Relaxed point defects in CaZrV2O8 (I-4m2)

Each is one defect in a periodic cell, named by the atoms that it adds and removes. Nearby atoms may have rearranged, and its site needn't be the most stable one. Unless it was free, the lattice is the bulk crystal's, which may come from another functional.

One O vacancy (Ca6O47V12Zr6, charge +2), loosely relaxed in r2SCAN:
71
Lattice="7.0099 -7.0099 0 3.505 -3.505 9.2147 -3.505 -10.5149 3.0716" pbc="T T T"
O 2.175 -3.475 1.006
V 3.557 -6.992 1.537
Zr 0.055 -3.587 1.52
O 0.141 -8.445 2.01
O 0.066 -5.679 2.048
O 7.152 -8.434 2.052
O 3.521 -15.279 2.746
O 3.558 -12.756 2.721
O 3.532 -8.251 2.707
O 3.532 -5.746 2.706
V 0.052 -13.962 3.053
Ca 3.581 -10.495 3.108
V 0.07 -7.071 3.053
V 7.035 -7.078 3.075
O 5.812 -10.527 3.408
O -0.854 -10.444 3.406
O 1.306 -3.546 3.448
O 5.683 -14.071 4.048
O 5.656 -6.955 4.042
O 1.438 -13.976 4.058
O 1.419 -7.026 4.111
Zr 3.581 -13.994 4.571
V 7.054 -10.515 4.598
Zr 3.504 -7.004 4.606
O 4.038 -16.326 5.046
O 3.477 -11.897 5.115
V -0.963 -10.369 5.099
O 3.48 -9.151 5.113
O 3.515 -4.881 5.11
O 7.051 -9.233 5.731
O -0.144 -11.677 5.757
O 7.037 -11.729 5.81
O -0.026 -9.205 5.831
Ca 0.047 -13.992 6.104
V 3.504 -10.516 6.147
Ca 0.067 -6.936 6.175
O 2.326 -14.216 6.394
O 4.812 -13.965 6.453
O 2.297 -7.021 6.525
O 4.795 -7.012 6.482
O 4.989 -17.594 7.083
O 4.903 -10.507 7.13
O 9.163 -10.489 7.149
O 2.128 -10.515 7.187
V 3.545 -14.051 7.584
Zr 7.037 -10.474 7.679
V 3.56 -7.031 7.676
Zr 0.125 -10.505 7.826
O 0.091 -12.634 8.171
O 7.063 -8.344 8.181
O 6.986 -15.389 8.267
O 6.99 -12.624 8.26
O 3.436 -12.79 8.747
O 3.621 -15.291 8.756
O 3.55 -8.288 8.847
O 3.551 -5.789 8.854
Ca 3.549 -17.522 9.234
V 0.011 -14.021 9.183
Ca 3.588 -10.537 9.21
V 6.985 -14 9.283
O 5.837 -10.466 9.544
O 5.827 -17.545 9.596
O 8.358 -10.481 9.637
O 1.322 -10.535 9.655
O 1.395 -14.057 10.228
O 8.401 -14.02 10.233
O 5.617 -14.003 10.398
Zr 3.479 -14.013 10.572
V 7.053 -17.533 10.798
O 3.577 -16.076 11.241
Ca 0.063 -14.062 12.215

One Ca vacancy (Ca5O48V12Zr6, charge -1, atomic moments summing to 0.9 μB), loosely relaxed in r2SCAN:
71
Lattice="7.0099 -7.0099 0 3.505 -3.505 9.2147 -3.505 -10.5149 3.0716" pbc="T T T"
O 2.13 -3.519 1.02
V 3.548 -7.004 1.525
Zr 0.002 -3.491 1.494
O 0.003 -5.624 2.049
O 6.999 -8.459 2.094
O 0.014 -8.386 2.058
O 3.497 -15.286 2.718
O 3.506 -12.772 2.686
O 3.538 -8.261 2.704
O 3.548 -5.751 2.719
V 0.005 -14.022 3.074
Ca 3.494 -10.51 3.07
V 0.015 -7.001 3.07
Ca 3.509 -3.509 3.103
O -1.27 -10.519 3.439
O 5.75 -10.529 3.441
O 1.251 -3.517 3.444
O 1.243 -10.52 3.454
O 1.385 -14.01 4.092
O 5.642 -14.01 4.086
O 1.399 -7.005 4.086
O 5.648 -7.01 4.053
Zr 3.511 -14.02 4.566
V -0.042 -10.529 4.596
V 7.003 -10.522 4.607
Zr 3.527 -6.987 4.608
O 3.508 -11.885 5.12
O 3.509 -9.117 5.137
O 3.516 -16.062 5.175
O 3.511 -4.877 5.162
O -0.032 -11.782 5.788
O 6.986 -11.782 5.765
O -0.031 -9.274 5.778
O 6.982 -9.267 5.769
V 3.506 -17.522 6.072
V 3.506 -10.507 6.147
Ca 0.02 -7.028 6.142
V 3.506 -3.51 6.222
O 2.263 -13.994 6.517
O 4.772 -13.997 6.512
O 2.263 -6.975 6.517
O 4.771 -6.97 6.501
O 4.874 -17.537 7.121
O 9.058 -10.533 7.111
O 2.116 -10.52 7.158
O 4.883 -10.522 7.167
V 3.519 -14.012 7.68
Zr -0.012 -10.544 7.679
Zr 7.032 -10.519 7.716
V 3.52 -6.96 7.695
O 7.001 -15.424 8.202
O -0.004 -12.655 8.238
O 6.996 -12.652 8.202
O 7.007 -8.392 8.197
O 3.53 -15.275 8.832
O 3.531 -12.761 8.848
O 3.515 -8.253 8.829
O 3.513 -5.74 8.863
Ca 3.51 -17.528 9.187
V 7.001 -14.038 9.218
Ca 3.507 -10.505 9.214
O 5.755 -17.562 9.571
O 1.254 -10.55 9.588
O 5.767 -10.509 9.598
O 8.28 -10.51 9.581
O 1.454 -14.014 10.189
O 5.625 -14.029 10.239
O 8.387 -14.042 10.229
V 7.005 -17.571 10.765
Zr 3.477 -14.02 10.789
O 3.512 -16.147 11.268

One Zr vacancy (Ca6O48V12Zr5, charge -4), loosely relaxed in r2SCAN:
71
Lattice="7.0099 -7.0099 0 3.505 -3.505 9.2147 -3.505 -10.5149 3.0716" pbc="T T T"
O 2.01 -3.536 1.018
V 3.537 -7.011 1.539
Zr -0.031 -3.555 1.53
O 0.03 -5.617 2.002
O 6.999 -8.517 2.074
O 0.032 -8.422 2.084
O 3.533 -12.631 2.379
O 3.583 -8.293 2.65
O 3.554 -5.763 2.709
Ca 3.504 -17.478 3.101
Ca 3.508 -10.56 3.103
V 7.009 -7.103 3.078
V 0.098 -7.007 3.068
O 5.763 -10.564 3.438
O -1.258 -10.528 3.457
O 1.261 -10.503 3.455
O 1.283 -3.572 3.495
O 1.185 -14.065 4.076
O 5.835 -13.995 4.092
O 1.511 -7.004 4.07
O 5.621 -7.039 4.146
V 0.003 -10.515 4.608
V 7.012 -10.545 4.608
Zr 3.557 -6.975 4.616
O 3.48 -16.343 5.128
O 3.546 -11.698 5.137
O 3.538 -9.017 5.131
O 3.456 -4.891 5.141
O 7.007 -9.249 5.718
O 0.002 -11.775 5.759
O 7.003 -11.765 5.805
O 0.019 -9.256 5.762
Ca 0.046 -14.022 6.114
Ca 6.965 -14.017 6.117
V 3.491 -3.495 6.145
V 3.533 -10.421 6.153
O 2.224 -6.965 6.531
O 4.765 -6.951 6.557
O 2.115 -14.045 6.84
O 4.897 -13.984 6.855
O 4.923 -17.559 7.13
O 9.097 -10.551 7.131
O 2.113 -10.475 7.132
O 4.924 -10.475 7.219
V 3.501 -14.017 7.747
Zr 0.008 -10.506 7.693
Zr 6.991 -10.493 7.68
V 3.476 -6.978 7.68
O 6.962 -8.425 8.139
O 7.061 -15.371 8.185
O -0.056 -12.645 8.187
O 7.051 -12.599 8.231
O 3.455 -8.269 8.801
O 3.464 -5.728 8.832
O 3.529 -15.273 8.966
O 3.466 -12.765 8.967
Ca 3.527 -17.502 9.216
V 7.004 -14.005 9.215
Ca 3.486 -10.535 9.216
V 6.916 -7.033 9.205
O 5.757 -17.488 9.467
O 1.256 -10.53 9.463
O 5.745 -10.513 9.645
O 8.26 -10.499 9.554
O 1.353 -14.08 10.246
O 5.638 -13.965 10.244
O 8.401 -13.977 10.217
V 7.012 -17.521 10.685
Zr 3.497 -14.021 10.738
O 3.467 -16.125 11.301
O 6.992 -18.917 11.576

One Zr vacancy (Ca6O48V12Zr5, charge -3, atomic moments summing to 0.8 μB), loosely relaxed in r2SCAN:
71
Lattice="7.0099 -7.0099 0 3.505 -3.505 9.2147 -3.505 -10.5149 3.0716" pbc="T T T"
O 2.014 -3.531 1.018
V 3.54 -7.005 1.536
Zr -0.03 -3.559 1.535
O 0.026 -5.624 2.004
O 7.002 -8.514 2.079
O 0.029 -8.429 2.073
O 3.538 -12.647 2.423
O 3.584 -8.285 2.65
O 3.559 -5.758 2.709
Ca 3.502 -17.516 3.113
Ca 3.507 -10.525 3.115
V 7.017 -7.101 3.081
V 0.097 -7.013 3.066
O 5.758 -10.568 3.439
O -1.257 -10.528 3.455
O 1.258 -10.505 3.452
O 1.274 -3.575 3.496
O 1.187 -14.052 4.078
O 5.833 -14.003 4.094
O 1.51 -7.006 4.066
O 5.628 -7.036 4.143
V 0.002 -10.515 4.608
V 7.005 -10.548 4.612
Zr 3.563 -6.976 4.611
O 3.489 -16.343 5.123
O 3.536 -11.701 5.137
O 3.533 -9.021 5.131
O 3.482 -4.875 5.132
O 7.006 -9.252 5.723
O 0.002 -11.771 5.763
O 7.005 -11.764 5.815
O 0.019 -9.256 5.763
Ca 0.009 -14.021 6.102
Ca -0.007 -7.006 6.104
V 3.526 -10.422 6.155
O 2.236 -6.957 6.523
O 4.768 -6.946 6.556
O 2.128 -14.052 6.799
O 4.885 -13.98 6.812
O 4.93 -17.557 7.143
O 2.106 -10.478 7.143
O 9.11 -10.532 7.135
O 4.918 -10.478 7.217
Zr 0.009 -10.503 7.669
Zr 6.985 -10.487 7.681
V 3.48 -6.982 7.68
V 3.501 -14.018 7.751
O 6.966 -8.418 8.142
O 7.037 -15.378 8.18
O -0.032 -12.633 8.189
O 7.029 -12.611 8.23
O 3.453 -8.273 8.8
O 3.457 -5.74 8.842
O 3.531 -15.276 8.937
O 3.465 -12.764 8.94
Ca 3.515 -17.516 9.215
V -0.007 -14.003 9.216
V 6.998 -14.012 9.216
Ca 3.499 -10.525 9.216
V 6.917 -7.024 9.204
O 5.754 -17.481 9.496
O 1.259 -10.53 9.49
O 8.259 -10.501 9.546
O 5.749 -10.509 9.642
O 1.361 -14.055 10.248
O 5.629 -13.994 10.245
O 8.386 -14.005 10.225
V 7.013 -17.521 10.678
Zr 3.497 -14.022 10.761
O 3.467 -16.118 11.29
O 6.983 -18.907 11.613

One V vacancy (Ca6O48V11Zr6, charge -5), loosely relaxed in r2SCAN:
71
Lattice="7.0099 -7.0099 0 3.505 -3.505 9.2147 -3.505 -10.5149 3.0716" pbc="T T T"
Ca 7.006 -7.008 0.695
O 2.152 -3.499 0.987
V 3.453 -7.012 1.524
Zr 0.015 -3.415 1.553
O -0.019 -5.691 2.034
O 7.001 -8.701 2.14
O -0.01 -8.433 2.055
O 3.47 -15.363 2.635
O 3.461 -12.769 2.649
O 3.34 -8.318 2.593
O 3.337 -5.729 2.634
Ca 3.52 -10.537 3.076
V -0.027 -7.038 3.072
Ca 3.514 -3.513 3.07
O 1.272 -10.529 3.396
O 5.731 -10.694 3.529
O -1.235 -10.514 3.456
O 1.296 -3.669 3.506
O 5.324 -7.005 3.995
O 1.345 -14.036 4.057
O 5.619 -14.018 4.111
O 1.329 -7.007 4.09
Zr 3.487 -14.114 4.627
V 7.025 -10.563 4.614
V 0.051 -10.527 4.599
Zr 3.602 -6.991 4.587
O 3.501 -11.841 5.121
O 3.505 -9.121 5.104
O 3.504 -15.836 5.217
O 3.52 -4.848 5.154
O 0.165 -11.811 5.705
O 0.186 -9.235 5.687
O 7.03 -11.786 5.815
O 7.018 -9.278 5.758
V 3.538 -10.487 6.14
Ca 0.023 -7.024 6.137
O 2.225 -13.849 6.581
O 4.813 -13.849 6.617
O 2.253 -6.959 6.567
O 4.85 -6.974 6.573
O 5.199 -17.511 7.072
O 2.192 -10.5 7.179
O 4.935 -10.506 7.155
O 9.095 -10.518 7.158
V 3.51 -13.967 7.688
Zr -0.087 -10.528 7.658
Zr 7.033 -10.486 7.68
V 3.552 -6.948 7.677
O 7.025 -15.376 8.179
O -0.008 -12.663 8.226
O 7.023 -12.622 8.219
O 6.994 -8.434 8.191
Ca 3.505 -17.52 8.518
O 3.509 -15.247 8.842
O 3.528 -8.245 8.794
O 3.531 -5.653 8.781
O 3.519 -12.734 8.877
V 7.005 -7.01 9.148
V 7.01 -14.017 9.214
Ca 3.466 -10.474 9.214
V 0.005 -14.013 9.278
O 5.652 -17.547 9.649
O 1.234 -10.531 9.629
O 5.724 -10.523 9.551
O 8.238 -10.511 9.584
O 1.429 -14.006 10.233
O 5.617 -14.036 10.212
O 8.37 -14.036 10.246
V 6.949 -17.568 10.749
Zr 3.48 -14.038 10.747
O 3.505 -16.099 11.272

One V vacancy (Ca6O48V11Zr6, charge -4, atomic moments summing to 0.8 μB), loosely relaxed in r2SCAN:
71
Lattice="7.0099 -7.0099 0 3.505 -3.505 9.2147 -3.505 -10.5149 3.0716" pbc="T T T"
O 2.127 -3.545 0.985
V 3.463 -7.007 1.532
Zr 0.012 -3.594 1.54
O 6.952 -8.634 1.955
O -0.003 -5.683 2.048
O -0.011 -8.436 2.064
O 3.483 -15.314 2.596
O 3.485 -12.73 2.648
O 3.36 -8.314 2.594
O 3.383 -5.74 2.667
Ca 3.517 -10.521 3.088
V -0.013 -7.056 3.09
O -1.232 -10.537 3.449
O 1.269 -10.528 3.39
O 1.274 -3.569 3.447
Ca 3.503 -17.396 3.505
O 5.764 -10.594 3.474
O 1.334 -14.047 4.045
O 5.635 -14.029 4.114
O 5.374 -7.112 4.055
O 1.339 -7.03 4.102
Zr 3.485 -14.119 4.619
V 0.049 -10.535 4.596
V 7.032 -10.546 4.614
Zr 3.642 -7.003 4.589
O 3.524 -11.824 5.123
O 3.49 -9.104 5.123
O 3.496 -15.864 5.157
O 3.529 -4.858 5.159
O 0.164 -11.821 5.693
O 0.141 -9.25 5.702
O 7.04 -11.794 5.777
O 7.032 -9.285 5.76
Ca 0.016 -14.029 6.143
V 3.538 -10.481 6.149
Ca 0.02 -7.031 6.148
O 2.229 -13.864 6.574
O 4.805 -13.866 6.61
O 2.258 -6.934 6.623
O 4.844 -6.935 6.647
O 5.141 -17.633 7.079
O 2.193 -10.512 7.178
O 4.943 -10.498 7.167
O 9.108 -10.536 7.181
Zr -0.132 -10.531 7.643
V 3.507 -13.967 7.688
Zr 7.025 -10.497 7.693
V 3.541 -6.916 7.729
O 6.986 -15.371 8.171
O -0.006 -12.667 8.234
O 7.025 -12.625 8.22
O 6.998 -8.428 8.16
Ca 3.515 -17.515 8.665
O 3.494 -15.243 8.847
O 3.52 -8.229 8.847
O 3.508 -12.744 8.891
O 3.513 -5.67 8.926
V 6.994 -7.025 9.144
V 7.009 -14.024 9.215
Ca 3.468 -10.498 9.208
V 0.006 -14.017 9.277
O 5.658 -17.49 9.636
O 1.245 -10.487 9.618
O 5.725 -10.5 9.569
O 8.231 -10.502 9.576
O 8.386 -14.082 10.239
O 5.623 -14.03 10.215
O 1.401 -14.02 10.274
V 6.965 -17.505 10.729
Zr 3.484 -14.047 10.75
O 3.495 -16.123 11.258

One interstitial O atom (Ca6O49V12Zr6, charge -1, atomic moments summing to 0.9 μB), loosely relaxed in r2SCAN:
73
Lattice="7.0099 -7.0099 0 3.505 -3.505 9.2147 -3.505 -10.5149 3.0716" pbc="T T T"
O 2.115 -3.564 1.024
V 3.543 -7.006 1.532
Zr -0.024 -3.48 1.551
O 0.18 -8.295 1.979
O 0.018 -5.588 2.068
O 6.558 -8.516 2.177
O 3.451 -15.27 2.707
O 3.521 -12.768 2.73
O 3.533 -8.256 2.713
O 3.544 -5.744 2.68
V 7.051 -7.085 3.028
Ca -3.447 -10.512 3.073
Ca 3.419 -10.515 3.108
V 0.047 -6.984 3.068
O -1.175 -9.945 3.204
O 1.204 -3.428 3.424
O 5.682 -10.658 3.546
O 1.14 -10.623 3.45
O 1.369 -13.988 4.086
O 5.648 -14.045 4.062
O 1.418 -6.982 4.104
O 5.676 -6.938 4.1
Zr 3.501 -14.05 4.615
O -1.817 -11.228 4.644
V 6.981 -10.532 4.624
Zr 3.564 -7.006 4.594
V -0.129 -10.54 4.663
O 3.465 -16.158 5.138
O 3.509 -9.131 5.135
O 3.454 -4.903 5.088
O 3.45 -11.91 5.166
O 7.077 -11.778 5.795
O -0.014 -9.28 5.811
O 6.952 -9.273 5.789
O 0.229 -11.739 5.904
Ca -0.023 -13.991 6.141
Ca 0.006 -7.021 6.142
V 3.489 -3.541 6.139
V 3.514 -10.513 6.163
O 2.24 -14.068 6.526
O 4.755 -14.009 6.492
O 2.254 -7.006 6.54
O 4.761 -6.998 6.506
O 4.889 -17.621 7.199
O 4.911 -10.548 7.162
O 9.133 -10.529 7.178
O 2.172 -10.446 7.222
V 3.507 -14.028 7.673
Zr 0.028 -10.534 7.69
Zr 7.032 -10.506 7.686
V 3.513 -6.996 7.686
O 7 -15.402 8.21
O -0.006 -12.649 8.24
O 7.029 -12.638 8.217
O 7.028 -8.378 8.185
O 3.559 -15.269 8.839
O 3.486 -12.757 8.823
O 3.508 -8.257 8.834
O 3.501 -5.754 8.872
Ca 3.509 -17.519 9.192
V 7.018 -14.024 9.23
Ca 3.536 -10.494 9.219
V 6.992 -6.999 9.212
O 5.759 -17.495 9.612
O 1.269 -10.536 9.614
O 5.795 -10.493 9.579
O 8.29 -10.494 9.572
O 1.38 -14.111 10.184
O 8.384 -14.073 10.259
O 5.641 -13.999 10.256
V 7.013 -17.516 10.768
Zr 3.519 -13.967 10.761
O 3.411 -16.121 11.286

One interstitial Ca atom (Ca7O48V12Zr6, charge +2), loosely relaxed in r2SCAN:
73
Lattice="7.0099 -7.0099 0 3.505 -3.505 9.2147 -3.505 -10.5149 3.0716" pbc="T T T"
O 2.13 -3.542 1.063
V 3.514 -7.05 1.544
Zr -0.013 -3.565 1.516
O 0.027 -5.66 2.023
O 0.033 -8.418 2.052
O 7.117 -8.372 2.282
O 3.358 -12.789 2.664
O 3.477 -8.303 2.694
O 3.455 -5.811 2.715
Ca 3.468 -10.535 3.07
V -0.009 -7.03 3.056
O 5.7 -10.693 3.392
O 1.24 -10.643 3.447
O -1.256 -10.396 3.541
O 1.218 -3.735 3.53
O 1.371 -14.041 4.053
O 5.605 -14.006 4.055
O 1.349 -7.005 4.103
O 5.523 -6.907 4.106
Zr 3.508 -13.968 4.568
V 6.868 -10.74 4.62
V 0.026 -10.526 4.629
Zr 3.443 -7.007 4.629
O 3.302 -16.051 4.97
O 3.612 -11.866 5.12
O 3.512 -9.121 5.124
O 3.565 -4.894 5.129
O 7.02 -9.292 5.54
O 0.245 -9.262 5.78
O -0.083 -11.762 5.853
O 6.919 -11.824 5.915
V 3.34 -17.329 6.099
Ca 0.153 -14.159 6.094
V 3.623 -10.487 6.135
Ca -0.003 -7.039 6.136
O 4.785 -14.057 6.5
O 2.314 -13.931 6.475
O 2.239 -6.948 6.534
O 4.736 -7.022 6.56
O 4.713 -17.095 7.083
O 9.168 -10.489 7.11
O 5 -10.413 7.128
Ca -1.805 -12.205 7.235
O 2.277 -10.54 7.223
V 3.548 -13.992 7.671
Zr 7.075 -10.499 7.735
Zr 0.334 -10.27 7.714
V 3.485 -6.974 7.709
O 7.037 -8.374 8.121
O 7.068 -15.316 8.169
O 0.181 -12.663 8.203
O 7.036 -12.577 8.271
O 3.582 -12.738 8.825
O 3.463 -8.254 8.849
O 3.491 -15.219 8.874
O 3.523 -5.76 8.936
Ca 3.442 -17.435 9.231
V 0.091 -14.043 9.231
V 7.026 -13.959 9.247
Ca 3.581 -10.512 9.231
V 6.984 -7.027 9.203
O 5.823 -17.636 9.36
O 5.803 -10.495 9.559
O 8.3 -10.521 9.611
O 1.311 -10.337 9.62
O 5.637 -14.019 10.242
O 1.43 -14.065 10.291
O 8.401 -13.989 10.252
V 6.969 -17.518 10.682
Zr 3.532 -14.014 10.745
O 3.457 -16.143 11.288
O 7.076 -18.792 11.768
Ca 0.025 -14.018 12.271

One interstitial Zr atom (Ca6O48V12Zr7, charge +4), loosely relaxed in r2SCAN:
73
Lattice="7.0099 -7.0099 0 3.505 -3.505 9.2147 -3.505 -10.5149 3.0716" pbc="T T T"
O 2.14 -3.571 1.069
Zr 0.007 -3.581 1.463
V 3.497 -7.073 1.597
O 0.04 -8.399 2.044
O 0.101 -5.626 2.042
O 7.213 -8.41 2.385
O 3.259 -12.836 2.558
O 3.429 -8.342 2.727
O 3.39 -5.845 2.762
V 6.781 -6.836 3.016
Ca 3.675 -3.69 3.01
Ca 3.477 -10.592 3.071
V -0.02 -7.014 3.052
O 5.757 -10.75 3.381
O 1.224 -10.689 3.488
O -1.256 -10.286 3.536
O 1.335 -3.522 3.616
O 5.574 -13.974 4.02
O 1.374 -14.026 4.058
O 1.308 -7.008 4.133
O 5.463 -6.909 4.068
Zr 3.502 -13.975 4.563
V 6.899 -10.664 4.607
V -0.002 -10.483 4.623
Zr 3.38 -7.09 4.643
O 3.297 -16.078 4.967
O 3.672 -11.905 5.085
O 3.529 -9.189 5.115
O 3.539 -5.009 5.191
O 7.083 -9.113 5.395
O 0.307 -9.213 5.746
O 6.987 -11.718 5.901
O -0.268 -11.674 5.954
Ca 6.971 -13.972 6.127
V 3.692 -10.538 6.123
V 3.563 -3.634 6.175
O 4.771 -14.093 6.476
O 2.311 -13.909 6.471
O 4.692 -7.125 6.538
O 2.193 -7.011 6.564
O 4.646 -17.145 7.131
O 5.074 -10.403 7.103
O 2.345 -10.606 7.216
O 9.165 -10.526 7.155
Zr -1.748 -12.086 7.358
V 3.55 -13.981 7.66
Zr 0.48 -10.105 7.692
V 3.461 -7.009 7.701
Zr 7.096 -10.485 7.839
O 0.04 -12.822 8.107
O 7.09 -8.35 8.103
O 7.052 -15.25 8.17
O 7.019 -12.547 8.268
O 3.605 -12.73 8.818
O 3.501 -15.198 8.873
O 3.417 -8.276 8.854
O 3.549 -5.783 8.93
O 5.87 -17.798 9.134
Ca 3.608 -10.519 9.247
V 6.991 -7.014 9.205
Ca 3.363 -17.365 9.267
V 7.025 -13.907 9.272
O 5.819 -10.48 9.577
O 1.31 -10.308 9.635
O 8.316 -10.532 9.693
O 1.423 -14.08 10.261
O 5.641 -13.988 10.266
O 8.405 -13.939 10.265
V 6.927 -17.581 10.621
Zr 3.538 -13.983 10.721
O 3.425 -16.119 11.306
O 7.095 -18.824 11.713
Ca 0.034 -14.039 12.262

One interstitial Zr atom (Ca6O48V12Zr7, charge +3, atomic moments summing to 0.9 μB), loosely relaxed in r2SCAN:
73
Lattice="7.0099 -7.0099 0 3.505 -3.505 9.2147 -3.505 -10.5149 3.0716" pbc="T T T"
O 2.151 -3.55 1.038
Zr 0.013 -3.574 1.506
V 3.498 -7.065 1.567
O 0.05 -8.409 2.05
O 0.094 -5.645 2.034
O 7.208 -8.385 2.379
O 3.279 -12.824 2.562
O 3.415 -8.331 2.704
O 3.417 -5.838 2.741
V 6.797 -6.819 3.032
Ca 3.645 -3.67 3.005
Ca 3.498 -10.577 3.053
V -0.012 -7.018 3.053
O 5.751 -10.658 3.292
O 1.239 -10.7 3.517
O -1.248 -10.314 3.537
O 1.337 -3.526 3.51
O 5.582 -13.966 4.023
O 1.391 -14.007 4.072
O 1.32 -6.997 4.129
O 5.474 -6.913 4.078
Zr 1.663 -1.662 4.301
Zr 3.504 -13.968 4.563
V 6.85 -10.72 4.607
V -0.001 -10.496 4.64
Zr 3.389 -7.075 4.633
O 3.309 -16.064 4.976
O 3.671 -11.895 5.083
O 3.523 -9.172 5.103
O 3.555 -5.002 5.181
O 7.125 -9.126 5.53
O 0.286 -9.204 5.74
O -0.256 -11.662 5.985
O 7.048 -11.728 5.972
Ca 6.976 -13.956 6.135
V 3.665 -10.523 6.115
V 3.58 -3.634 6.178
O 4.765 -14.09 6.471
O 2.3 -13.905 6.485
O 4.698 -7.107 6.554
O 2.201 -7.018 6.567
O 4.661 -17.168 7.142
O 5.035 -10.401 7.104
O 2.307 -10.591 7.198
O 9.203 -10.541 7.174
V 3.546 -13.983 7.661
Zr 0.409 -10.155 7.678
V 3.465 -7.006 7.715
Zr 7.098 -10.479 7.769
O 0.011 -12.815 8.123
O 7.112 -8.35 8.132
O 7.014 -15.279 8.155
O 6.987 -12.551 8.283
O 3.603 -12.732 8.821
O 3.5 -15.208 8.864
O 3.435 -8.277 8.859
O 3.545 -5.777 8.943
O 5.851 -17.775 9.192
Ca 3.601 -10.518 9.234
Ca 3.385 -17.396 9.277
V 7.002 -13.928 9.254
O 5.819 -10.46 9.548
O 1.306 -10.327 9.611
O 8.321 -10.544 9.673
O 8.395 -13.968 10.211
O 1.442 -14.067 10.263
O 5.629 -14.007 10.274
V 6.938 -17.576 10.627
Zr 3.547 -13.995 10.732
O 3.452 -16.113 11.293
O 7.095 -18.815 11.732
V 3.509 -17.517 12.277
Ca 0.039 -14.036 12.271

One interstitial V atom (Ca6O48V13Zr6, charge +5), loosely relaxed in r2SCAN:
73
Lattice="7.0099 -7.0099 0 3.505 -3.505 9.2147 -3.505 -10.5149 3.0716" pbc="T T T"
O 2.146 -3.719 0.936
O 5.404 -7.162 1.404
Zr 0.004 -3.659 1.394
V 3.651 -7.101 1.709
O 0.118 -8.398 2.028
O 0.148 -5.652 2.035
O 7.354 -8.588 2.3
O 3.514 -12.731 2.731
O 3.471 -15.247 2.76
O 3.298 -8.323 2.788
V 6.597 -6.926 2.808
O 3.337 -5.876 2.822
Ca 3.72 -3.76 2.914
Ca 3.521 -10.522 3.094
V 0.015 -7.039 3.059
O 5.802 -10.675 3.328
O -1.248 -10.264 3.325
O 1.244 -10.596 3.445
O 1.404 -3.494 3.481
O 1.401 -14.047 4.019
O 5.62 -14.035 4.031
O 5.513 -6.815 4.068
O 1.311 -7.059 4.181
V 6.962 -10.646 4.54
V -0.051 -10.488 4.482
Zr 3.541 -13.899 4.614
Zr 3.352 -7.009 4.72
O 3.545 -11.817 5.118
O 3.413 -4.792 5.133
O 3.393 -9.098 5.19
O 3.679 -16.009 5.278
O -0.455 -12.048 5.357
O 6.979 -9.239 5.479
O 6.907 -11.791 5.769
O 0.062 -9.454 5.845
Ca -0.016 -7.074 6.113
V 3.468 -10.481 6.174
O 2.298 -13.887 6.485
O 4.799 -13.908 6.503
V -1.729 -12.173 6.525
O 4.721 -7.023 6.483
O 2.218 -6.844 6.569
O 4.819 -17.63 7.097
O 2.132 -10.614 7.246
O 4.893 -10.406 7.156
O 9.08 -10.426 7.151
Zr 6.916 -10.431 7.516
V 3.552 -13.955 7.652
V 3.507 -6.955 7.681
O -0.417 -12.495 7.876
Zr 0.225 -10.172 7.945
O 7.125 -8.366 8.026
O 7.083 -15.217 8.186
O 7.118 -12.456 8.221
O 3.546 -15.215 8.827
O 3.575 -12.719 8.826
O 3.388 -8.274 8.783
O 3.616 -5.754 8.907
V -0.137 -13.877 9.091
V 7.022 -7.031 9.133
Ca 3.498 -17.449 9.181
V 7.051 -13.819 9.23
Ca 3.72 -10.504 9.26
O 6.194 -10.438 9.515
O 5.849 -17.415 9.567
O 1.351 -10.443 9.697
O 1.278 -13.791 10.006
O 5.664 -13.911 10.232
O 8.422 -13.871 10.237
Zr 3.566 -13.985 10.63
V 7.038 -17.501 10.828
O 3.42 -16.105 11.268
Ca 0.059 -13.991 12.076

One interstitial V atom (Ca6O48V13Zr6, charge +4, atomic moments summing to 0.9 μB), loosely relaxed in r2SCAN:
73
Lattice="7.0099 -7.0099 0 3.505 -3.505 9.2147 -3.505 -10.5149 3.0716" pbc="T T T"
O 2.154 -3.711 0.9
O 5.348 -7.125 1.366
Zr 0.031 -3.599 1.403
V 3.626 -7.066 1.709
O 0.152 -8.387 2.029
O 0.083 -5.638 2.033
O 7.315 -8.511 2.248
O 3.46 -15.242 2.713
O 3.544 -12.729 2.732
O 3.285 -8.29 2.798
V 6.588 -6.933 2.782
O 3.337 -5.826 2.812
Ca 3.476 -10.513 3.098
V 0.007 -7.027 3.055
O 5.766 -10.628 3.346
O -1.223 -10.292 3.307
O 1.36 -3.578 3.379
O 1.229 -10.711 3.508
V 1.634 -1.645 3.694
O 1.402 -14.061 4.011
O 5.617 -14.049 4.037
O 5.487 -6.856 4.051
O 1.306 -6.991 4.174
V 6.989 -10.686 4.483
V -0.086 -10.578 4.541
Zr 3.536 -13.918 4.602
Zr 3.358 -6.986 4.71
O 3.563 -11.824 5.133
O 3.412 -4.792 5.142
O 3.68 -16.027 5.197
O 3.408 -9.093 5.169
O 7.231 -9.188 5.279
O -0.488 -12.007 5.5
O 6.898 -11.762 5.785
O 0.075 -9.439 5.834
Ca 0.182 -14.184 5.992
Ca -0.021 -7.078 6.116
V 3.503 -10.468 6.162
O 2.3 -13.918 6.48
O 4.795 -13.93 6.513
O 4.723 -7.007 6.484
O 2.213 -6.879 6.565
O 4.768 -17.531 7.131
O 4.944 -10.36 7.121
O 2.17 -10.582 7.24
O 9.096 -10.457 7.201
Zr 6.959 -10.474 7.547
V 3.543 -13.959 7.663
V 3.504 -6.958 7.679
Zr 0.219 -10.225 7.882
O -0.348 -12.511 7.97
O 7.129 -8.396 7.987
O 7.071 -15.251 8.192
O 7.115 -12.49 8.229
O 3.533 -15.209 8.845
O 3.572 -12.714 8.828
O 3.424 -8.263 8.789
O 3.584 -5.743 8.894
V -0.115 -13.893 9.135
V 7.036 -7.06 9.108
Ca 3.487 -17.441 9.165
V 7.045 -13.861 9.239
Ca 3.714 -10.495 9.249
O 6.171 -10.445 9.502
O 5.843 -17.387 9.564
O 1.35 -10.462 9.659
O 1.309 -13.822 10.044
O 8.418 -13.906 10.238
O 5.661 -13.922 10.255
Zr 3.553 -13.988 10.677
V 7.046 -17.483 10.799
O 3.433 -16.139 11.248
Ca 0.092 -13.982 12.131
